Relaxed point defects in C5Si4N15Zr16 (P3m1)

Each is one defect in a periodic cell, named by the atoms that it adds and removes. Nearby atoms may have rearranged, and its site needn't be the most stable one. Unless it was free, the lattice is the bulk crystal's, which may come from another functional.

Cu in place of one N atom (C35CuN104Si28Zr112), relaxed in r2SCAN:
280
Lattice="-8.0009 -2.7716 0 6.4007 -5.5432 0 0 0 53.3758" pbc="T T T"
C -3.202 -5.543 0.032
C -0.001 -5.542 0.027
C 3.201 -5.541 0.032
C -4.799 -2.772 0.027
C -1.6 -2.772 0.038
C 1.601 -2.773 0.032
C 0 -0.001 0.027
Si -1.6 -6.469 0.671
Si 1.598 -6.467 0.671
Si -6.4 -3.694 0.671
Si -3.199 -3.695 0.675
Si -0.001 -3.695 0.675
Si 3.2 -3.695 0.677
Si -1.6 -0.925 0.675
C -1.6 -6.467 2.553
C 1.6 -6.467 2.553
C -6.401 -3.695 2.553
C -3.201 -3.696 2.556
C 0.001 -3.696 2.556
C 3.2 -3.695 2.556
C -1.6 -0.923 2.556
Si -3.2 -5.543 3.165
Si 0 -5.544 3.165
Si 3.2 -5.543 3.165
Si -4.801 -2.772 3.165
Si -1.6 -2.772 3.165
Si 1.6 -2.771 3.165
Si 0 0 3.165
C -3.2 -5.543 5.042
C 0 -5.543 5.042
C 3.2 -5.543 5.042
C -4.801 -2.771 5.042
C -1.6 -2.772 5.042
C 1.6 -2.771 5.042
C 0 0 5.042
Si 0 -7.391 5.661
Si -4.8 -4.619 5.661
Si -1.6 -4.619 5.661
Si 1.6 -4.619 5.661
Si 4.801 -4.619 5.661
Si -3.2 -1.848 5.661
Si 0 -1.848 5.661
C 0 -7.391 7.54
C -4.8 -4.619 7.54
C -1.6 -4.619 7.54
C 1.6 -4.619 7.54
C 4.801 -4.619 7.54
C -3.2 -1.848 7.54
C 0 -1.848 7.54
Si -1.6 -6.467 8.151
Si 1.6 -6.467 8.151
Si -6.401 -3.695 8.151
Si -3.2 -3.695 8.151
Si 0 -3.695 8.151
Si 3.2 -3.695 8.151
Si -1.6 -0.924 8.151
N -1.6 -6.467 9.883
N 1.6 -6.467 9.883
N -6.401 -3.695 9.883
N -3.2 -3.695 9.883
N 0 -3.695 9.883
N 3.2 -3.695 9.883
N -1.6 -0.924 9.883
Zr -3.2 -5.543 11.064
Zr 0 -5.543 11.064
Zr 3.2 -5.543 11.064
Zr -4.801 -2.772 11.064
Zr -1.6 -2.772 11.064
Zr 1.6 -2.772 11.064
Zr 0 0 11.064
N 0 -7.391 12.333
N -4.801 -4.619 12.333
N -1.6 -4.619 12.333
N 1.6 -4.619 12.333
N 4.801 -4.619 12.333
N -3.2 -1.848 12.333
N 0 -1.848 12.333
Zr -1.6 -6.467 13.742
Zr 1.6 -6.467 13.742
Zr -6.401 -3.695 13.742
Zr -3.2 -3.695 13.742
Zr 0 -3.695 13.742
Zr 3.2 -3.695 13.742
Zr -1.6 -0.924 13.742
N 0 -7.391 15.176
N -4.801 -4.619 15.176
N -1.6 -4.619 15.176
N 1.6 -4.619 15.176
N 4.801 -4.619 15.176
N -3.2 -1.848 15.176
N 0 -1.848 15.176
Zr -3.2 -5.543 16.457
Zr 0 -5.543 16.457
Zr 3.2 -5.543 16.457
Zr -4.801 -2.772 16.457
Zr -1.6 -2.772 16.457
Zr 1.6 -2.772 16.457
Zr 0 0 16.457
N -1.6 -6.467 17.731
N 1.6 -6.467 17.731
N -6.401 -3.695 17.731
N -3.2 -3.695 17.731
N 0 -3.695 17.731
N 3.2 -3.695 17.731
N -1.6 -0.924 17.731
Zr 0 -7.391 19.151
Zr -4.801 -4.619 19.151
Zr -1.6 -4.619 19.151
Zr 1.6 -4.619 19.151
Zr 4.801 -4.619 19.151
Zr -3.2 -1.848 19.151
Zr 0 -1.848 19.151
N -1.6 -6.467 20.575
N 1.6 -6.467 20.575
N -6.401 -3.695 20.575
N -3.2 -3.695 20.575
N 0 -3.695 20.575
N 3.2 -3.695 20.575
N -1.6 -0.924 20.575
Zr -3.2 -5.543 21.86
Zr 0 -5.543 21.86
Zr 3.2 -5.543 21.86
Zr -4.801 -2.772 21.86
Zr -1.6 -2.772 21.86
Zr 1.6 -2.772 21.86
Zr 0 0 21.86
N 0 -7.391 23.137
N -4.8 -4.619 23.137
N -1.6 -4.619 23.137
N 1.6 -4.619 23.137
N 4.8 -4.619 23.137
N -3.2 -1.848 23.137
N 0 -1.848 23.137
Zr -1.6 -6.467 24.557
Zr 1.6 -6.467 24.557
Zr -6.401 -3.695 24.557
Zr -3.2 -3.695 24.557
Zr 0 -3.695 24.557
Zr 3.2 -3.695 24.557
Zr -1.6 -0.924 24.557
N 0 -7.391 25.979
N -4.801 -4.619 25.979
N -1.6 -4.619 25.979
N 1.6 -4.619 25.979
N 4.801 -4.619 25.979
N -3.2 -1.848 25.979
N 0 -1.848 25.979
Zr -3.2 -5.543 27.263
Zr 0 -5.543 27.263
Zr 3.2 -5.543 27.263
Zr -4.8 -2.772 27.263
Zr -1.6 -2.772 27.263
Zr 1.6 -2.772 27.263
Zr 0 0 27.263
N -1.6 -6.467 28.54
N 1.6 -6.467 28.54
N -6.401 -3.695 28.54
N -3.201 -3.696 28.54
N 0 -3.696 28.54
N 3.2 -3.695 28.54
N -1.6 -0.924 28.54
Zr 0 -7.391 29.961
Zr -4.801 -4.619 29.961
Zr -1.6 -4.619 29.961
Zr 1.6 -4.619 29.961
Zr 4.801 -4.619 29.961
Zr -3.2 -1.848 29.961
Zr 0 -1.848 29.961
N -1.6 -6.467 31.383
N 1.6 -6.467 31.383
N -6.401 -3.695 31.383
N -3.2 -3.695 31.383
N 0 -3.695 31.383
N 3.2 -3.695 31.382
N -1.6 -0.924 31.383
Zr -3.2 -5.543 32.667
Zr 0 -5.543 32.667
Zr 3.2 -5.543 32.667
Zr -4.801 -2.771 32.667
Zr -1.6 -2.772 32.668
Zr 1.6 -2.772 32.667
Zr 0 0 32.667
N 0 -7.391 33.944
N -4.8 -4.619 33.943
N -1.6 -4.619 33.944
N 1.6 -4.619 33.943
N 4.801 -4.62 33.943
N -3.201 -1.848 33.944
N 0 -1.847 33.944
Zr -1.6 -6.466 35.364
Zr 1.601 -6.467 35.364
Zr -6.401 -3.696 35.364
Zr -3.2 -3.695 35.364
Zr 0 -3.696 35.364
Zr 3.2 -3.695 35.363
Zr -1.6 -0.924 35.364
N 0 -7.391 36.787
N -4.8 -4.619 36.785
N -1.599 -4.619 36.785
N 1.6 -4.619 36.785
N 4.8 -4.619 36.785
N -3.2 -1.849 36.785
N -0.001 -1.847 36.785
Zr -3.199 -5.543 38.074
Zr 0.001 -5.543 38.075
Zr 3.2 -5.544 38.074
Zr -4.801 -2.772 38.075
Zr -1.6 -2.772 38.076
Zr 1.6 -2.771 38.074
Zr 0 0 38.075
N -1.6 -6.467 39.347
N 1.601 -6.467 39.347
N -6.401 -3.696 39.347
N -3.203 -3.696 39.346
N 0.001 -3.697 39.346
N 3.2 -3.695 39.343
N -1.599 -0.922 39.346
Zr 0 -7.391 40.766
Zr -4.8 -4.619 40.767
Zr -1.599 -4.619 40.765
Zr 1.599 -4.619 40.767
Zr 4.8 -4.62 40.767
Zr -3.201 -1.849 40.765
Zr -0.001 -1.847 40.765
N -1.597 -6.47 42.187
N 1.596 -6.468 42.187
N -6.4 -3.692 42.187
N -3.208 -3.691 42.182
N -0.001 -3.704 42.182
N 3.2 -3.695 42.169
N -1.592 -0.92 42.182
Zr -0.002 -5.557 43.497
Zr -3.213 -5.533 43.472
Zr 3.216 -5.537 43.472
Zr -7.988 -2.767 43.497
Zr -4.811 -2.763 43.497
Zr -1.6 -2.772 43.485
Zr 1.598 -2.788 43.472
N -4.789 -4.617 44.738
N -1.606 -4.594 44.748
N 1.593 -4.61 44.738
N 4.796 -4.63 44.738
N -3.176 -1.856 44.748
N -0.019 -1.865 44.748
N 0 -7.391 44.757
Zr -1.748 -6.373 46.139
Zr 1.755 -6.386 46.139
Zr -6.408 -3.87 46.139
Zr -3.236 -3.666 46.215
Zr -0.007 -3.741 46.215
Zr 3.2 -3.695 46.197
Zr -1.557 -0.908 46.215
Cu 0 -7.391 47.465
N -4.799 -4.652 47.592
N -1.635 -4.589 47.588
N 1.628 -4.601 47.592
N 4.771 -4.604 47.592
N -0.009 -1.893 47.588
N -3.157 -1.833 47.588
Zr -3.185 -5.563 48.97
Zr 3.175 -5.546 48.97
Zr -1.6 -2.772 48.967
Zr 1.61 -2.748 48.97
Zr 0.007 -5.455 49.05
Zr -4.728 -2.821 49.05
Zr -0.08 -0.038 49.05
C -1.606 -6.464 50.342
C 1.605 -6.464 50.342
C -6.4 -3.702 50.342
C 3.2 -3.695 50.337
C -3.189 -3.706 50.353
C 0.003 -3.681 50.353
C -1.615 -0.928 50.353
Zr 0 -7.391 51.627
Zr -4.805 -4.623 51.642
Zr -1.606 -4.628 51.649
Zr 1.606 -4.621 51.642
Zr 4.799 -4.613 51.642
Zr -3.205 -1.838 51.649
Zr 0.011 -1.849 51.649
